Relaxed structures from a DFT study of C on Si's site near the interface of SiO2 on the polar faces of 4H-SiC

They can include metastable forms and reference structures, such as a clean host or a free molecule. Learned potentials proposed many of the starting structures, and made any amorphous part.

A periodic cell (C92H8O63Si119, charge +2), relaxed in HSE06:
282
Lattice="11.0972 0 0 -0.4268 11.089 0 -0.8096 0.6209 25.9901" pbc="T T T"
O 9.677 5.668 0.394
C 4.163 4.663 0.494
C 4.979 1.664 0.636
C 6.214 6.991 0.554
C 3.202 7.623 0.608
C 8.178 8.99 0.564
C 10.85 0.046 0.745
C 7.997 1.054 0.731
C 7.149 3.956 0.719
C 2.329 10.542 0.743
C 1.951 2.349 0.757
C 10.107 2.978 0.816
C 1.118 5.234 0.759
C 0.162 8.217 0.751
C 5.305 9.855 0.757
C 7.464 7.718 1.007
Si 3.688 2.91 1.234
Si 2.86 5.846 1.183
Si 7.02 10.355 1.244
Si 6.644 2.208 1.335
Si 8.863 4.245 1.323
Si 5.846 5.196 1.25
Si 4.88 8.135 1.301
Si 1.91 8.799 1.323
Si 9.951 9.423 1.341
Si 1.48 0.629 1.374
Si 0.699 3.524 1.423
Si -0.107 6.503 1.359
Si 4.044 11.069 1.352
Si 9.675 1.306 1.51
C 7.896 7.324 2.149
C 2.811 5.834 3.119
C 1.496 0.651 3.246
C 6.639 2.162 3.211
C 3.666 2.901 3.152
C 8.81 4.375 3.187
C 5.803 5.135 3.163
C -0.211 6.531 3.207
C 4.927 8.07 3.191
C 1.928 8.789 3.203
C 10.01 9.479 3.232
C 7.067 10.297 3.17
C 4.063 11.038 3.225
C 9.643 1.36 3.332
C 0.674 3.583 3.277
C 7.918 7.325 3.479
Si 5.35 3.392 3.832
Si 2.394 4.117 3.834
Si 4.5 6.346 3.827
Si 1.545 7.054 3.824
Si 6.2 0.434 3.85
Si 3.216 1.176 3.855
Si 0.25 1.872 3.934
Si 8.346 2.614 3.867
Si 10.505 4.815 3.892
Si 7.487 5.499 3.913
Si 6.571 8.623 3.92
Si 3.632 9.306 3.853
Si 0.646 10.014 3.867
Si 8.752 10.729 3.907
Si 9.713 7.79 3.958
C 6.199 0.42 5.735
C 3.211 1.17 5.746
C 8.333 2.636 5.741
C 5.344 3.385 5.724
C 2.378 4.121 5.728
C 4.489 6.344 5.719
C 1.513 7.061 5.715
C 3.63 9.299 5.74
C 0.231 1.887 5.792
C 10.475 4.844 5.756
C 7.476 5.579 5.763
C 9.631 7.799 5.796
C 6.6 8.58 5.776
C 0.643 10.022 5.755
C 8.748 10.742 5.775
Si 1.512 0.661 6.406
Si 9.609 1.389 6.386
Si 6.615 2.141 6.37
Si 3.644 2.887 6.388
Si 0.675 3.618 6.385
Si 8.769 4.348 6.39
Si 5.749 5.105 6.376
Si 2.792 5.838 6.381
Si -0.176 6.561 6.392
Si 7.889 7.329 6.384
Si 4.897 8.067 6.395
Si 1.929 8.791 6.381
Si 10.043 9.536 6.418
Si 7.037 10.29 6.422
Si 4.062 11.024 6.387
C 9.597 1.39 8.247
C 6.605 2.127 8.244
C 8.757 4.353 8.247
C 5.747 5.111 8.241
C -0.185 6.575 8.247
C 7.883 7.332 8.238
C 1.502 0.665 8.282
C 3.639 2.883 8.275
C 0.669 3.625 8.25
C 2.781 5.841 8.268
C 4.902 8.063 8.27
C 1.927 8.791 8.263
C 10.033 9.535 8.283
C 7.035 10.286 8.293
C 4.057 11.019 8.274
Si 7.012 3.855 8.839
Si 9.186 6.112 8.833
Si 7.895 0.922 8.925
Si 4.905 1.65 8.941
Si 1.934 2.397 8.926
Si 10.066 3.101 8.854
Si 4.053 4.606 8.922
Si 1.078 5.34 8.919
Si 6.181 6.831 8.899
Si 3.205 7.563 8.924
Si 0.22 8.299 8.907
Si 8.316 9.049 8.914
Si 5.326 9.785 8.932
Si 2.353 10.519 8.914
Si -0.642 11.267 8.913
C 10.069 3.092 10.704
C 6.997 3.847 10.68
C 9.177 6.12 10.669
C 7.892 0.925 10.823
C 1.924 2.408 10.821
C 4.052 4.607 10.818
C 1.068 5.34 10.815
C 6.179 6.83 10.783
C 3.205 7.565 10.817
C 0.208 8.293 10.784
C 8.308 9.045 10.795
C 5.322 9.784 10.824
C 2.342 10.521 10.793
C -0.654 11.274 10.793
C 4.896 1.649 10.86
Si 8.747 4.352 11.095
Si 1.486 0.674 11.408
Si 5.785 5.092 11.393
Si -0.243 6.559 11.4
Si 7.895 7.298 11.394
Si 1.91 8.798 11.42
Si 10.026 9.542 11.397
Si 7.031 10.282 11.447
Si 9.6 1.425 11.459
Si 6.619 2.165 11.457
Si 3.615 2.898 11.505
Si 0.619 3.619 11.459
Si 2.778 5.841 11.458
Si 4.913 8.06 11.471
Si 4.033 10.998 11.484
C 8.748 4.337 12.814
C 1.483 0.676 13.259
C 5.826 5.081 13.267
C -0.277 6.53 13.293
C 7.909 7.268 13.282
C 1.884 8.795 13.285
C 10.022 9.556 13.257
C 7.024 10.282 13.33
C 9.589 1.451 13.422
C 6.628 2.179 13.38
C 0.571 3.623 13.4
C 2.792 5.857 13.354
C 4.925 8.055 13.405
C 4.022 10.98 13.4
C 3.589 2.919 13.461
Si 10.203 4.79 13.843
Si 7.647 5.434 13.793
Si 9.604 7.813 13.847
Si 8.364 2.88 13.874
Si 4.561 6.297 13.924
Si 1.429 7.07 13.891
Si 0.622 10.044 13.879
Si 8.736 10.774 13.929
Si 6.169 0.433 13.97
Si 3.162 1.144 13.97
Si 0.229 1.871 13.987
Si 5.354 3.416 13.964
Si 2.25 4.195 14.041
Si 6.671 8.527 13.963
Si 3.558 9.214 14.035
C 8.73 4.405 15.13
H 1.266 7.144 15.337
O 4.786 6.16 15.55
O 9.545 7.946 15.474
O 0.66 10.209 15.519
O 6.029 0.466 15.581
O 2.936 1.018 15.597
O 0.417 1.656 15.643
O 5.51 3.634 15.591
O 6.998 8.564 15.59
O 3.31 8.941 15.646
O 8.743 10.514 15.556
O 1.977 4.485 15.65
Si 8.494 9.005 16.125
Si 1.506 0.537 16.217
H 8.714 4.448 16.215
Si 5.166 4.913 16.523
Si 6.166 0.792 17.145
H 10.367 1.786 17.069
Si 2.377 5.137 17.088
O 2.428 6.749 17.078
Si 3.04 8.251 17.106
O 7.401 1.817 17.31
O 3.854 4.563 17.399
O 4.836 1.519 17.741
O 6.24 5.286 17.663
O 8.749 8.951 17.695
O 4.486 8.218 17.806
O 1.154 11.48 17.822
O 9.976 1.572 17.925
O 6.008 10.45 17.868
O 2.016 9.085 18.047
O 1.469 4.611 18.321
Si 8.567 2.18 18.363
O 8.683 3.795 18.539
Si 5.539 9.101 18.633
O 8.918 6.488 18.723
Si 8.351 7.994 18.928
Si 1.417 10.3 18.928
O 6.743 8.097 19.018
Si 4.502 2.264 19.146
O 2.95 2.674 19.341
Si 5.836 5.066 19.255
O 5.444 3.516 19.444
Si 8.65 5.091 19.506
O 8.132 1.455 19.746
Si 1.813 3.762 19.666
H 4.783 5.967 19.716
O 0.046 9.971 19.721
O 4.844 9.579 20.002
O 7.175 5.264 20.148
O 2.464 10.664 20.127
O 0.466 3.031 20.197
O 4.912 1.185 20.268
O 8.983 8.587 20.28
Si 4.001 10.787 20.628
O 9.72 4.865 20.698
Si 10.022 9.675 20.839
O 2.273 4.761 20.902
Si 8.617 1.161 21.24
Si -0.585 3.587 21.302
O 9.196 10.984 21.307
O 9.459 2.457 21.742
O 0.72 6.634 21.974
O 7.291 0.931 22.167
Si 1.504 5.238 22.246
O -0.422 9.006 22.181
O 4.402 10.726 22.202
O 0.325 4.142 22.556
Si 0.006 7.682 22.956
Si 5.56 11.526 22.994
O 2.472 5.512 23.532
O 9.767 7.028 23.738
O 5.257 1.563 23.876
O 1.095 7.979 24.122
O 4.112 3.709 24.201
O 5.079 5.993 24.242
O 3.927 8.181 24.175
O 6.78 8.162 24.209
O 6.098 10.552 24.167
O 9.807 2.067 24.323
O 8.752 4.557 24.307
O 2.419 10.133 24.333
O 8.693 10.425 24.29
O 0.013 11.238 24.329
O 2.636 1.596 24.384
Si 3.678 5.186 24.562
Si 4.093 2.219 24.738
Si 5.333 7.529 24.67
Si 2.457 8.577 24.739
Si 7.308 9.667 24.69
Si 9.613 5.842 24.805
Si 1.516 11.326 24.889
Si 9.646 11.638 24.858
Si 8.831 3.099 25.087
O 0.03 5.577 25.346
O 7.493 2.123 25.35
H 6.322 4.529 25.616
H -0.628 8.847 25.647
H 1.04 3.001 25.656
H 4.471 10.488 25.654

A periodic cell (C92H8O63Si119, charge +1, net moment 1 μB), relaxed in HSE06:
282
Lattice="11.0972 0 0 -0.4268 11.089 0 -0.8096 0.6209 25.9901" pbc="T T T"
C 4.099 4.659 0.533
C 3.184 7.615 0.648
C 7.968 1.022 0.73
C 4.928 1.63 0.663
C 0.997 5.274 0.718
C 9.35 5.897 0.725
C 10.826 0.06 0.803
C 1.892 2.366 0.769
C 10.027 3.002 0.79
C 7.037 3.875 0.787
C 6.357 6.958 0.834
C 0.184 8.277 0.808
C 8.171 8.818 0.835
C 5.285 9.826 0.796
C 2.313 10.553 0.772
Si 2.767 5.845 1.191
Si 3.635 2.9 1.256
Si 5.788 5.149 1.337
Si 6.994 10.329 1.306
Si 1.451 0.643 1.402
Si 6.587 2.161 1.364
Si 0.611 3.559 1.393
Si 8.741 4.261 1.387
Si -0.188 6.581 1.438
Si 4.864 8.116 1.372
Si 1.897 8.819 1.361
Si 9.954 9.441 1.423
Si 4.015 11.053 1.383
Si 9.634 1.334 1.515
C 7.567 7.6 1.51
C 7.822 7.359 3.002
C 2.736 5.845 3.13
C 6.584 2.155 3.241
C 3.611 2.9 3.172
C 8.728 4.363 3.246
C 5.709 5.111 3.205
C 4.854 8.082 3.231
C 1.89 8.807 3.239
C 7.017 10.328 3.2
C 1.459 0.668 3.272
C 9.59 1.39 3.34
C 0.61 3.608 3.263
C -0.241 6.572 3.277
C 9.99 9.528 3.276
C 4.021 11.04 3.253
Si 2.33 4.126 3.831
Si 7.418 5.613 3.791
Si 4.428 6.343 3.835
Si 9.551 7.814 3.834
Si 6.55 8.605 3.83
Si 6.151 0.443 3.879
Si 3.172 1.183 3.872
Si 0.201 1.897 3.93
Si 8.286 2.638 3.896
Si 5.298 3.385 3.854
Si 10.435 4.843 3.887
Si 1.481 7.076 3.859
Si 3.582 9.318 3.884
Si 0.61 10.029 3.895
Si 8.714 10.759 3.913
C 5.304 3.385 5.742
C 2.333 4.128 5.732
C 7.436 5.621 5.692
C 4.438 6.348 5.724
C 1.478 7.077 5.743
C 9.552 7.804 5.724
C 6.584 8.565 5.714
C 6.158 0.421 5.757
C 3.173 1.177 5.764
C 0.191 1.9 5.795
C 8.285 2.639 5.766
C 10.434 4.85 5.756
C 3.594 9.309 5.764
C 0.609 10.031 5.777
C 8.711 10.76 5.779
Si 5.723 5.12 6.346
Si 1.471 0.671 6.411
Si 9.568 1.403 6.389
Si 6.576 2.143 6.383
Si 3.603 2.897 6.393
Si 0.63 3.631 6.382
Si 8.717 4.373 6.356
Si 2.748 5.846 6.385
Si -0.235 6.581 6.356
Si 7.852 7.331 6.354
Si 4.871 8.069 6.37
Si 1.894 8.8 6.397
Si 9.994 9.53 6.389
Si 7.005 10.283 6.397
Si 4.024 11.031 6.401
C 8.719 4.366 8.23
C 5.723 5.119 8.225
C -0.225 6.589 8.228
C 7.852 7.337 8.222
C 1.47 0.674 8.291
C 9.567 1.395 8.252
C 6.572 2.13 8.256
C 3.605 2.89 8.282
C 0.636 3.634 8.251
C 2.75 5.847 8.273
C 4.88 8.069 8.256
C 1.898 8.801 8.277
C 10 9.534 8.268
C 7.004 10.281 8.279
C 4.026 11.026 8.287
Si 10.03 3.112 8.843
Si 6.984 3.864 8.829
Si 9.153 6.12 8.816
Si 7.865 0.922 8.916
Si 4.874 1.657 8.944
Si 1.901 2.407 8.926
Si 4.028 4.614 8.913
Si 1.042 5.352 8.906
Si 6.157 6.836 8.883
Si 3.181 7.57 8.916
Si 0.188 8.304 8.898
Si 8.288 9.049 8.899
Si 5.3 9.788 8.924
Si 2.323 10.527 8.92
Si -0.674 11.269 8.905
C 10.045 3.097 10.699
C 6.977 3.852 10.675
C 9.156 6.124 10.66
C 7.871 0.925 10.819
C 1.901 2.414 10.825
C 4.033 4.613 10.813
C 1.045 5.346 10.81
C 6.16 6.834 10.774
C 3.188 7.571 10.815
C 0.187 8.298 10.782
C 8.289 9.048 10.788
C 5.303 9.787 10.821
C 2.322 10.527 10.802
C -0.675 11.276 10.791
C 4.873 1.654 10.864
Si 8.726 4.358 11.087
Si 1.465 0.679 11.407
Si 6.6 2.168 11.447
Si 5.766 5.096 11.383
Si 2.759 5.846 11.45
Si -0.264 6.564 11.392
Si 7.876 7.301 11.382
Si 1.891 8.801 11.417
Si 10.007 9.545 11.392
Si 7.014 10.282 11.438
Si 9.581 1.428 11.451
Si 3.595 2.905 11.499
Si 0.596 3.625 11.455
Si 4.896 8.062 11.463
Si 4.017 11.001 11.482
C 8.735 4.34 12.808
C 1.471 0.679 13.26
C 5.814 5.082 13.259
C -0.289 6.532 13.287
C 7.897 7.269 13.272
C 1.874 8.796 13.289
C 10.013 9.559 13.257
C 7.016 10.281 13.323
C 9.579 1.453 13.424
C 6.617 2.179 13.373
C 0.559 3.627 13.405
C 2.78 5.859 13.351
C 4.916 8.055 13.4
C 4.017 10.981 13.403
C 3.578 2.924 13.455
Si 10.189 4.793 13.839
Si 7.634 5.437 13.784
Si 9.592 7.814 13.837
Si 8.352 2.883 13.867
Si 4.553 6.297 13.917
Si 1.417 7.071 13.89
Si 0.615 10.047 13.881
Si 8.726 10.774 13.926
Si 6.168 0.433 13.966
Si 3.157 1.149 13.959
Si 0.22 1.873 13.993
Si 5.346 3.416 13.954
Si 2.242 4.198 14.04
Si 6.662 8.526 13.956
Si 3.552 9.214 14.034
C 8.714 4.408 15.124
H 1.257 7.138 15.338
O 4.797 6.158 15.543
O 9.539 7.94 15.465
O 0.671 10.214 15.524
O 6.076 0.457 15.582
O 2.949 1.032 15.587
O 5.514 3.627 15.582
O 6.994 8.557 15.583
O 3.328 8.934 15.65
O 8.735 10.508 15.554
O 0.422 1.653 15.652
O 1.992 4.484 15.656
Si 8.49 8.997 16.12
Si 1.529 0.543 16.216
H 8.697 4.447 16.209
Si 5.189 4.911 16.512
H 10.393 1.742 17.117
Si 2.405 5.133 17.092
O 2.443 6.747 17.085
Si 3.08 8.242 17.112
Si 6.228 0.739 17.151
O 7.452 1.766 17.359
O 3.884 4.568 17.398
O 6.277 5.268 17.647
O 8.761 8.931 17.686
O 4.891 1.436 17.761
O 4.535 8.182 17.799
O 1.232 11.489 17.817
O 6.08 10.39 17.853
O 10.018 1.523 17.979
O 2.086 9.093 18.066
O 1.522 4.586 18.334
Si 8.612 2.143 18.416
O 8.73 3.764 18.538
Si 5.588 9.059 18.636
O 8.964 6.472 18.729
Si 8.402 7.98 18.935
Si 1.495 10.321 18.937
O 6.791 8.061 19.042
Si 4.564 2.205 19.151
Si 5.883 5.03 19.24
O 3.001 2.591 19.282
O 5.489 3.477 19.411
Si 8.701 5.065 19.501
Si 1.904 3.703 19.65
H 4.833 5.928 19.713
O 0.089 10.033 19.671
O 8.185 1.451 19.821
O 4.89 9.556 19.992
O 7.221 5.222 20.134
O 0.547 3.013 20.201
O 2.536 10.653 20.159
O 4.975 1.166 20.312
O 9.064 8.6 20.26
O 9.785 4.846 20.677
Si 4.083 10.759 20.673
Si -0.987 9.687 20.818
O 2.47 4.638 20.883
Si 8.699 1.154 21.314
Si -0.494 3.597 21.303
O 9.268 10.963 21.356
O 9.574 2.45 21.764
O 1.111 6.69 21.766
O -0.212 9.002 22.074
Si 1.699 5.234 22.177
O 4.554 10.656 22.23
O 7.388 0.914 22.271
O 0.442 4.225 22.501
Si 0.244 7.629 22.752
Si 5.648 11.491 23.096
O 10.018 6.776 23.208
O 2.59 5.493 23.515
O 5.229 1.517 23.883
O 1.196 7.909 24.046
O 8.884 4.408 24.106
O 9.746 1.958 24.346
O 4.161 3.696 24.266
O 6.739 8.182 24.292
O 6.175 10.599 24.345
O 2.621 1.581 24.387
Si 9.649 5.821 24.437
O 5.116 6 24.448
O 4 8.195 24.385
O 2.409 10.114 24.364
O -0.005 11.196 24.374
O 8.703 10.288 24.512
Si 3.707 5.169 24.642
Si 4.082 2.19 24.766
Si 2.472 8.56 24.789
Si 5.39 7.525 24.905
Si 7.287 9.593 24.912
Si 1.503 11.312 24.918
Si 9.634 11.575 24.946
Si 8.809 3.075 25.059
O -0.066 5.664 25.302
O 7.435 2.127 25.356
O 8.579 6.672 25.363
H 1.004 2.994 25.665
H 6.246 4.485 25.685
H -0.651 8.864 25.705
H 4.443 10.458 25.696

A periodic cell (C92H8O63Si119, charge +1, net moment 1 μB), relaxed in HSE06:
282
Lattice="11.0972 0 0 -0.4268 11.089 0 -0.8096 0.6209 25.9901" pbc="T T T"
O 9.667 5.648 0.366
C 4.158 4.68 0.512
C 8.16 9.009 0.514
C 4.973 1.671 0.64
C 6.255 7.025 0.598
C 3.201 7.63 0.62
C 7.991 1.058 0.731
C 7.141 3.96 0.729
C 10.842 0.039 0.751
C 1.944 2.357 0.767
C 10.099 2.98 0.822
C 1.091 5.256 0.782
C 0.154 8.225 0.756
C 5.298 9.864 0.758
C 2.322 10.547 0.75
C 7.538 7.723 1.018
Si 3.683 2.92 1.243
Si 2.842 5.856 1.2
Si 7.021 10.352 1.234
Si 6.642 2.212 1.339
Si 8.854 4.253 1.332
Si 5.86 5.224 1.271
Si 4.891 8.141 1.313
Si 1.898 8.801 1.33
Si 1.467 0.631 1.378
Si 0.689 3.535 1.432
Si -0.171 6.524 1.383
Si 9.913 9.398 1.351
Si 4.039 11.072 1.355
Si 9.671 1.302 1.513
C 8.225 7.341 2.077
C 2.806 5.834 3.133
C 6.638 2.153 3.215
C 3.662 2.897 3.16
C 8.804 4.368 3.198
C 5.796 5.124 3.174
C -0.209 6.533 3.237
C 4.922 8.068 3.196
C 1.925 8.787 3.212
C 10.009 9.48 3.245
C 7.071 10.28 3.162
C 4.061 11.034 3.228
C 1.494 0.648 3.252
C 9.639 1.356 3.336
C 0.669 3.582 3.287
C 7.93 7.268 3.462
Si 6.206 0.417 3.843
Si 5.351 3.389 3.831
Si 2.39 4.116 3.836
Si 4.501 6.34 3.826
Si 1.534 7.051 3.83
Si 3.213 1.172 3.854
Si 0.246 1.869 3.933
Si 8.346 2.616 3.865
Si 10.497 4.82 3.898
Si 7.485 5.532 3.913
Si 6.613 8.563 3.879
Si 3.634 9.299 3.852
Si 0.635 10.007 3.867
Si 8.753 10.719 3.902
Si 9.656 7.781 3.957
C 6.203 0.408 5.734
C 3.213 1.164 5.749
C 8.335 2.626 5.745
C 5.345 3.375 5.728
C 2.378 4.115 5.734
C 4.494 6.334 5.724
C 1.52 7.056 5.726
C 3.635 9.291 5.743
C 0.232 1.881 5.796
C 10.474 4.838 5.766
C 7.477 5.56 5.778
C 9.644 7.796 5.815
C 6.614 8.559 5.758
C 0.648 10.017 5.76
C 8.752 10.734 5.777
Si 1.512 0.654 6.403
Si 9.608 1.38 6.382
Si 6.618 2.13 6.365
Si 3.646 2.881 6.385
Si 0.674 3.614 6.384
Si 8.765 4.34 6.391
Si 5.757 5.096 6.375
Si 2.797 5.833 6.38
Si -0.174 6.561 6.393
Si 7.901 7.314 6.376
Si 4.91 8.058 6.381
Si 1.933 8.786 6.379
Si 10.047 9.524 6.418
Si 7.042 10.271 6.406
Si 4.066 11.016 6.381
C 9.6 1.382 8.25
C 6.608 2.119 8.245
C 5.748 5.102 8.246
C 7.887 7.323 8.241
C 1.505 0.659 8.285
C 3.641 2.876 8.277
C 0.672 3.617 8.255
C 8.761 4.343 8.255
C 2.785 5.833 8.273
C -0.18 6.566 8.255
C 4.907 8.056 8.266
C 1.931 8.786 8.267
C 10.037 9.53 8.289
C 7.037 10.275 8.288
C 4.06 11.012 8.274
Si 7.015 3.848 8.837
Si 9.189 6.105 8.831
Si 7.897 0.912 8.917
Si 4.908 1.643 8.936
Si 1.937 2.39 8.923
Si 10.068 3.094 8.853
Si 4.056 4.599 8.921
Si 1.081 5.334 8.918
Si 6.186 6.824 8.894
Si 3.21 7.557 8.918
Si 0.223 8.292 8.904
Si 8.319 9.04 8.908
Si 5.33 9.777 8.924
Si 2.356 10.513 8.91
Si -0.64 11.26 8.911
C 10.072 3.085 10.707
C 7 3.84 10.682
C 9.18 6.114 10.672
C 7.894 0.918 10.821
C 1.927 2.401 10.823
C 4.054 4.6 10.821
C 1.071 5.333 10.818
C 6.182 6.824 10.784
C 3.209 7.559 10.817
C 0.211 8.287 10.787
C 8.31 9.039 10.796
C 5.324 9.778 10.822
C 2.345 10.516 10.794
C -0.651 11.269 10.795
C 4.898 1.643 10.861
Si 8.75 4.346 11.092
Si 1.489 0.668 11.405
Si 5.787 5.085 11.39
Si -0.24 6.553 11.398
Si 7.898 7.292 11.39
Si 1.913 8.792 11.415
Si 10.028 9.536 11.393
Si 7.034 10.275 11.441
Si 9.602 1.419 11.454
Si 6.621 2.158 11.452
Si 3.617 2.892 11.502
Si 0.622 3.612 11.456
Si 2.781 5.835 11.455
Si 4.915 8.054 11.466
Si 4.036 10.992 11.479
C 8.75 4.331 12.813
C 1.485 0.67 13.258
C 5.828 5.077 13.267
C -0.275 6.525 13.294
C 7.911 7.263 13.282
C 1.887 8.79 13.284
C 10.024 9.55 13.257
C 7.026 10.277 13.328
C 9.591 1.446 13.421
C 6.63 2.174 13.38
C 0.574 3.618 13.401
C 2.794 5.852 13.354
C 4.927 8.051 13.404
C 4.025 10.975 13.399
C 3.591 2.913 13.463
Si 10.205 4.785 13.841
Si 7.649 5.429 13.79
Si 9.605 7.808 13.845
Si 8.366 2.875 13.871
Si 4.563 6.293 13.92
Si 1.431 7.066 13.889
Si 0.623 10.038 13.874
Si 8.738 10.769 13.925
Si 6.172 0.428 13.965
Si 3.164 1.138 13.967
Si 0.231 1.867 13.982
Si 5.357 3.411 13.961
Si 2.253 4.19 14.039
Si 6.672 8.522 13.959
Si 3.56 9.211 14.03
C 8.733 4.4 15.129
H 1.269 7.144 15.334
O 4.787 6.16 15.548
O 9.546 7.942 15.475
O 0.659 10.203 15.517
O 6.037 0.46 15.579
O 2.937 1.01 15.596
O 0.418 1.652 15.64
O 5.512 3.633 15.59
O 6.998 8.561 15.589
O 3.31 8.942 15.645
O 8.744 10.51 15.554
O 1.98 4.481 15.651
Si 8.494 9.002 16.122
Si 1.504 0.532 16.211
H 8.716 4.444 16.214
Si 5.169 4.913 16.518
Si 6.166 0.799 17.139
H 10.37 1.794 17.054
Si 2.381 5.137 17.086
O 2.431 6.749 17.077
Si 3.038 8.254 17.103
O 7.404 1.82 17.307
O 3.858 4.565 17.398
O 4.835 1.541 17.715
O 6.243 5.29 17.659
O 8.746 8.953 17.692
O 4.484 8.223 17.805
O 1.147 11.477 17.817
O 9.981 1.584 17.911
O 5.997 10.461 17.876
O 2.011 9.083 18.045
O 1.472 4.618 18.322
Si 8.572 2.187 18.356
O 8.685 3.803 18.532
Si 5.532 9.107 18.637
O 8.915 6.494 18.722
Si 8.347 7.999 18.928
Si 1.407 10.299 18.925
O 6.739 8.105 19.016
Si 4.502 2.273 19.128
O 2.951 2.683 19.334
Si 5.84 5.07 19.251
O 5.446 3.52 19.438
Si 8.653 5.095 19.506
O 8.143 1.463 19.738
Si 1.818 3.773 19.671
H 4.787 5.973 19.711
O 0.039 9.969 19.719
O 4.831 9.576 20.005
O 7.177 5.265 20.145
O 2.456 10.673 20.117
O 4.917 1.181 20.231
O 0.471 3.039 20.196
O 8.977 8.592 20.279
Si 3.992 10.796 20.619
O 9.726 4.869 20.694
Si 10.018 9.676 20.847
O 2.28 4.77 20.903
Si 8.616 1.171 21.239
Si -0.578 3.595 21.307
O 9.19 10.988 21.299
O 9.465 2.463 21.735
O 0.726 6.641 21.971
O 7.274 0.958 22.142
O -0.424 9.003 22.179
O 4.379 10.762 22.19
Si 1.516 5.251 22.254
O 0.337 4.149 22.553
Si 0.009 7.68 22.965
Si 5.545 11.558 22.982
O 2.483 5.53 23.533
O 9.773 7.016 23.73
O 5.247 1.6 23.858
O 1.1 7.984 24.121
O 6.082 10.571 24.128
O 4.094 3.728 24.213
O 3.927 8.192 24.196
O 6.764 8.186 24.19
O 9.809 2.069 24.326
O 8.769 4.548 24.294
O 5.079 6.014 24.283
O 2.41 10.138 24.338
O 8.682 10.448 24.254
O 0.009 11.242 24.332
O 2.634 1.599 24.386
Si 3.676 5.207 24.591
Si 4.084 2.234 24.747
Si 5.336 7.555 24.714
Si 7.293 9.694 24.666
Si 9.616 5.837 24.813
Si 2.456 8.584 24.758
Si 1.51 11.331 24.9
Si 9.639 11.638 24.868
Si 8.834 3.101 25.096
O 7.49 2.129 25.348
O 0.034 5.591 25.359
H 6.316 4.539 25.626
H 1.033 3.01 25.666
H -0.638 8.848 25.653
H 4.461 10.488 25.655
